Relaxed point defects in AlGa3Sb4 (P-43m)

Each is one defect in a periodic cell, named by the atoms that it adds and removes. Nearby atoms may have rearranged, and its site needn't be the most stable one. Unless it was free, the lattice is the bulk crystal's, which may come from another functional.

One Sb vacancy (Al6Ga18Sb23, charge +3), relaxed in r2SCAN+rVV10:
47
Lattice="-6.1191 -6.1191 6.1191 -6.1191 6.1191 6.1191 -6.1191 0 -12.2382" pbc="T T T"
Sb -7.69 -1.562 -10.642
Sb -7.694 1.48 -7.62
Ga -8.882 -2.752 -6.423
Al -6.087 0.025 -6.089
Ga -9.205 3.049 -6.094
Sb -10.698 1.517 -4.589
Sb -7.617 -1.519 -4.531
Ga -9.169 0.036 -3.065
Ga -3.057 -0.03 -3.061
Ga -12.205 3.036 -3.087
Ga -6.09 3.038 -3.043
Ga -12.554 -2.754 -2.762
Sb -16.775 -1.553 -1.566
Sb -13.738 1.488 -1.566
Sb -7.625 -4.525 -1.518
Sb -10.634 -1.525 -1.518
Sb -4.581 -1.534 -1.535
Sb -7.643 1.538 -1.541
Sb -10.747 4.548 -1.499
Ga -9.181 -3.08 0.049
Al -12.188 0.025 0.016
Al -6.135 -0.021 -0.019
Ga -9.14 3.046 0.015
Sb -13.714 -1.577 1.477
Sb -7.653 -1.534 1.532
Sb -10.651 1.523 1.545
Sb -4.623 1.529 1.513
Sb -7.643 4.594 1.534
Sb -10.681 -4.593 1.56
Ga -6.123 -3.079 3.01
Ga -3.109 0.031 3.031
Ga -12.168 3.034 3.041
Ga -6.14 3.046 3.044
Ga -9.158 -0.021 3.074
Ga -14.987 -0.309 3.352
Sb -7.686 -4.526 4.561
Sb -10.704 -1.528 4.58
Sb -4.655 -1.515 4.55
Sb -7.655 1.538 4.583
Al -6.41 5.843 5.843
Ga -9.241 -3.073 6.123
Al -12.233 -0.014 6.116
Al -6.124 0.031 6.122
Ga -9.187 3.052 6.096
Sb -7.703 -1.506 7.595
Sb -10.717 1.546 7.626
Ga -9.214 0.038 9.145

One Sb vacancy (Al6Ga18Sb23, charge -3), loosely relaxed in r2SCAN+rVV10:
47
Lattice="-6.1191 -6.1191 6.1191 -6.1191 6.1191 6.1191 -6.1191 0 -12.2382" pbc="T T T"
Sb -7.406 -1.303 -10.77
Ga -9.135 -0.072 -9.185
Sb -7.67 1.53 -7.666
Ga -9.195 3.072 -6.172
Ga -9.514 -3.402 -6.108
Al -6.18 -0.082 -6.122
Al -11.197 -5.12 -5.104
Sb -7.807 -1.69 -4.689
Sb -10.713 1.538 -4.599
Sb -4.576 1.472 -4.583
Ga -12.232 -3.426 -3.42
Ga -6.193 -3.071 -3.079
Ga -9.215 -0.082 -3.103
Ga -6.129 3.026 -3.099
Ga -12.289 3.07 -3.074
Ga -2.953 0.054 -2.956
Sb -10.81 -1.704 -1.714
Sb -13.813 1.526 -1.585
Sb -7.669 1.483 -1.551
Sb -4.582 -1.541 -1.537
Sb -10.693 4.559 -1.546
Sb -16.883 -1.281 -1.266
Ga -9.228 -3.103 -0.099
Al -12.277 -0.09 -0.111
Al -6.099 0.02 0.041
Ga -9.182 3.049 0.005
Sb -13.79 -1.563 1.529
Sb -7.701 -1.564 1.486
Sb -10.755 1.496 1.482
Sb -4.55 1.584 1.589
Sb -7.624 4.592 1.56
Ga -15.622 0.018 2.728
Ga -9.198 0.011 3.032
Ga -6.194 -3.084 3.072
Ga -6.037 3.183 3.189
Sb -13.91 1.43 4.435
Sb -4.596 -1.562 4.549
Sb -10.725 -1.547 4.559
Sb -7.656 1.573 4.583
Sb -7.436 -4.659 4.8
Ga -9.145 -3.075 6.046
Al -12.267 0.039 6.065
Al -6.13 -0.022 6.099
Ga -9.071 3.179 6.195
Sb -7.677 -1.56 7.64
Sb -10.695 1.565 7.64
Ga -9.215 -0.078 9.185

One Sb vacancy (Al6Ga18Sb23, charge +1), relaxed in r2SCAN+rVV10:
47
Lattice="-6.1191 -6.1191 6.1191 -6.1191 6.1191 6.1191 -6.1191 0 -12.2382" pbc="T T T"
Sb -7.63 1.434 -7.62
Sb -10.702 4.594 -7.578
Ga -8.894 -2.79 -6.39
Al -12.222 0.03 -6.107
Al -6.002 -0.028 -6.083
Ga -9.128 3.044 -6.138
Sb -10.698 1.561 -4.588
Sb -13.706 4.59 -4.579
Sb -7.604 -1.514 -4.531
Ga -9.186 0.039 -3.075
Ga -6.142 3.058 -3.058
Ga -12.255 3.04 -3.026
Ga -2.964 -0.016 -2.948
Ga -12.52 -2.787 -2.778
Sb -13.791 1.443 -1.564
Sb -10.684 4.605 -1.613
Sb -4.586 -1.56 -1.519
Sb -10.63 -1.531 -1.501
Sb -7.633 1.512 -1.516
Ga -9.122 -3.158 -0.029
Al -12.245 -0.032 0.036
Al -6.1 -0.026 0.041
Ga -9.155 3.094 -0.039
Al -17.909 0.055 0.453
Sb -7.648 -1.596 1.533
Sb -13.826 -1.52 1.548
Sb -10.695 1.561 1.503
Sb -7.638 4.602 1.533
Sb -10.634 -4.586 1.608
Sb -4.584 1.567 1.559
Ga -15.813 0.078 2.523
Ga -9.198 -0.032 3.013
Ga -3.045 -0.02 3.01
Ga -6.163 -3.151 3.083
Ga -12.252 2.984 3.107
Ga -6.141 3.083 3.103
Sb -14 1.408 4.342
Sb -4.641 -1.53 4.542
Sb -10.7 -1.554 4.574
Sb -7.668 1.501 4.566
Sb -7.444 -4.693 4.812
Al -12.329 0.009 5.998
Ga -9.162 -3.114 6.08
Ga -9.141 3.061 6.111
Sb -7.703 -1.503 7.608
Sb -10.763 1.541 7.579
Ga -9.295 -0.013 9.146

One Sb vacancy (Al6Ga18Sb23, charge -1), relaxed in r2SCAN+rVV10:
47
Lattice="-6.1191 -6.1191 6.1191 -6.1191 6.1191 6.1191 -6.1191 0 -12.2382" pbc="T T T"
Sb -7.669 -1.471 -10.638
Ga -9.257 -0.16 -8.968
Sb -7.724 1.546 -7.658
Sb -10.675 -1.82 -7.35
Al -6.115 -0.017 -6.219
Al -12.26 -0.078 -6.063
Ga -9.23 3.121 -6.126
Al -12.253 -5.616 -5.578
Ga -9.109 -3.617 -5.65
Sb -7.61 -1.601 -4.642
Sb -10.706 1.524 -4.583
Sb -13.828 -1.584 -4.523
Ga -12.309 -3.627 -3.575
Ga -9.17 -0.089 -3.112
Ga -12.195 3.126 -3.052
Ga -6.137 3.06 -3.097
Ga -15.313 -0.016 -2.965
Ga -3.042 0.026 -3.03
Sb -10.746 -1.83 -1.845
Sb -10.588 4.85 -1.811
Sb -7.67 1.512 -1.572
Sb -4.558 -1.508 -1.507
Sb -13.697 1.526 -1.526
Sb -16.944 -1.266 -1.253
Al -12.128 -0.165 -0.209
Ga -9.171 -3.075 -0.094
Ga -9.175 3.186 -0.139
Al -6.119 0.049 0.053
Sb -13.722 -1.506 1.449
Sb -10.689 1.537 1.383
Sb -10.698 -4.59 1.498
Sb -7.657 -1.557 1.526
Sb -7.645 4.618 1.536
Sb -4.595 1.535 1.692
Ga -15.233 0.479 2.493
Ga -9.174 0.046 3.005
Ga -12.16 3.083 3.037
Ga -6.136 -3.062 3.141
Ga -6.118 3.184 3.196
Sb -13.739 1.548 4.491
Sb -10.73 -1.514 4.552
Sb -7.638 1.524 4.62
Sb -7.671 -4.568 4.683
Ga -9.255 -3.033 6.146
Al -12.238 0.032 6.093
Ga -9.151 3.085 6.156
Sb -10.702 1.554 7.691

One Ga vacancy (Al6Ga17Sb24, charge -3), relaxed in r2SCAN+rVV10:
47
Lattice="-6.1191 -6.1191 6.1191 -6.1191 6.1191 6.1191 -6.1191 0 -12.2382" pbc="T T T"
Sb -7.635 -1.504 -10.701
Ga -9.097 0.046 -9.071
Sb -7.437 1.698 -7.846
Sb -10.684 -1.527 -7.619
Al -6.229 0.036 -6.164
Ga -9.09 2.941 -6.193
Ga -9.266 -3.177 -6.052
Sb -7.709 -1.536 -4.59
Sb -10.688 1.525 -4.597
Sb -10.917 -4.421 -4.397
Sb -13.577 -1.699 -4.42
Ga -6.165 -3.051 -3.062
Ga -15.206 -0.065 -3.145
Ga -3.06 0.027 -3.062
Ga -12.237 3.04 -3.058
Ga -9.268 -0.062 -2.977
Sb -10.896 -1.693 -1.7
Sb -7.718 -4.585 -1.544
Sb -16.766 -1.534 -1.529
Sb -4.59 -1.528 -1.536
Sb -13.784 1.522 -1.524
Sb -7.661 1.532 -1.544
Sb -10.719 4.618 -1.536
Ga -9.263 -2.957 -0.068
Al -12.171 -0.052 -0.06
Al -18.249 0.036 0.046
Al -6.109 0.028 0.024
Ga -9.193 3.074 -0.014
Sb -10.712 -4.59 1.494
Sb -13.788 -1.531 1.498
Sb -7.655 -1.541 1.536
Sb -10.724 1.547 1.534
Sb -4.521 1.538 1.54
Sb -7.646 4.591 1.534
Ga -15.379 0.044 2.944
Ga -12.25 -3.053 3.03
Ga -6.106 -3.053 3.091
Ga -9.178 0.021 3.06
Ga -6.072 3.069 3.062
Sb -7.645 -4.593 4.623
Sb -10.701 -1.539 4.585
Sb -7.629 1.548 4.587
Al -12.249 0.03 6.097
Ga -9.164 3.075 6.131
Ga -9.094 -2.958 6.181
Al -6.184 -0.052 6.181
Sb -10.694 1.533 7.664

One Al vacancy (Al5Ga18Sb24, charge -3), relaxed in r2SCAN+rVV10:
47
Lattice="-6.1191 -6.1191 6.1191 -6.1191 6.1191 6.1191 -6.1191 0 -12.2382" pbc="T T T"
Ga -9.095 -0.121 -9.254
Sb -10.69 -1.551 -7.661
Sb -7.671 1.536 -7.693
Ga -9.256 3.11 -6.235
Al -12.236 -0.016 -6.119
Al -6.128 0.009 -6.147
Ga -9.263 -3.129 -6.04
Sb -10.898 -4.775 -4.776
Sb -13.549 4.769 -4.795
Sb -7.657 -1.54 -4.594
Sb -10.711 1.566 -4.593
Ga -12.166 -3.136 -3.141
Ga -9.19 0.011 -3.075
Ga -12.35 3.102 -3.125
Ga -6.105 -3.039 -3.04
Ga -2.974 0.091 -2.993
Sb -10.713 4.582 -1.578
Sb -7.655 -4.59 -1.538
Sb -10.721 -1.534 -1.548
Sb -4.527 -1.533 -1.527
Sb -13.82 1.535 -1.548
Sb -7.648 1.537 -1.532
Ga -9.176 -3.039 0
Al -12.273 0.007 -0.012
Al -6.079 0.007 0.01
Ga -9.18 3.092 -0.005
Sb -10.695 -4.592 1.536
Sb -13.826 -1.533 1.52
Sb -7.628 -1.533 1.546
Sb -10.703 1.537 1.528
Sb -4.53 1.536 1.543
Sb -7.641 4.579 1.568
Ga -12.248 -3.039 3.035
Ga -15.375 0.095 2.987
Ga -6.182 -3.134 3.137
Ga -9.162 0.01 3.071
Ga -6.005 3.103 3.116
Sb -10.694 -1.541 4.591
Sb -7.638 1.565 4.587
Sb -7.448 -4.777 4.77
Sb -4.804 4.77 4.786
Ga -9.085 -3.132 6.033
Al -12.224 0.009 6.143
Ga -9.096 3.111 6.223
Sb -7.659 -1.554 7.659
Sb -10.679 1.537 7.687
Ga -9.256 -0.121 9.247
